Computed properties of Ti2Co3NiAl10 (Amm2)

Ti2Co3NiAl10 was modelled from TiNi2Al5 (I4/mmm; itself a constructed crystal) by replacing 75% of the Ni by Co in an ordered pattern.

We optimised the atoms and lattice with plane-wave r2SCAN in our DFT code, keeping the symmetry. For comparison we relaxed it with the hybrid HSE06 (our DFT code), PBEsol (our DFT code) and the machine-learned potential MACE-MPA-0.

Computing times, on virtual CPUs of a shared AMD EPYC server
Method | k-points | One run
r2SCAN (our DFT code) | 6×6×6 | 2.2 min on 1 CPU
r2SCAN (VASP) | 6×6×6 | not given
PBEsol (our DFT code) | 6×6×6 | 76 s on 1 CPU
rMS-RPBEl (VASP) | 6×6×6 | not given
r2SCAN+rVV10 (our DFT code) | 6×6×6 | 74 s on 1 CPU
HSE06 (our DFT code) | 6×6×6 | 82 s on 8 CPUs
HSE12s (our DFT code) | 6×6×6 | 92 s on 8 CPUs
MACE-MPA-0 | n/a | under 1 s on 1 CPU
One run is the wall time to compute the 16-atom cell from scratch, at fixed geometry with those k-points, plus any analysis of its bands, orbitals and charges, which differs between methods.

The properties listed below are for a state with no moment on Co or Ni. HSE06 tends to make a metal's bands too wide and its moments too large, so a GGA is often nearer to measurement. The density of states is a broadened average over interpolated bands, and can be 20% or more from the value at the Fermi level itself.

Property | r2SCAN | HSE06 | PBEsol | MACE-MPA-0
Formation energy (eV/atom) | −0.506 | −0.476 | −0.522 | −0.498
Volume per atom (Å³) | 13.54 | 13.48 | 13.50 | 13.79
Bulk modulus (GPa) | n/a | n/a | n/a | 129
Density of states within 0.4 eV of E_F (states/eV per atom) | 0.42 | 0.28 | 0.46 | n/a

It has no band gap in r2SCAN, and the states at the Fermi level are mainly Co d and Ti d. It has none in HSE06 or HSE12s either. The force field EAM disagrees on the bulk modulus, giving 75 GPa.

At 0 K, PBEsol finds no imaginary vibration at the zone centre.

data_Ti2Co3NiAl10
_symmetry_space_group_name_H-M 'Amm2'
_symmetry_Int_Tables_number 38
_cell_length_a 5.493
_cell_length_b 5.494
_cell_length_c 14.353
_cell_angle_alpha 90
_cell_angle_beta 90
_cell_angle_gamma 90
loop_
_atom_site_label
_atom_site_fract_x
_atom_site_fract_y
_atom_site_fract_z
Al1 0 0 0.4991
Al2 0.5 0 0.9996
Al3 0.2474 0.2526 0.1457
Al4 0.2494 0.2509 0.3544
Ti1 0 0 0.0016
Ti2 0.5 0 0.5011
Co1 0 0 0.2419
Co2 0.5 0 0.7418
Ni1 0.5 0 0.2567
Co3 0 0 0.7576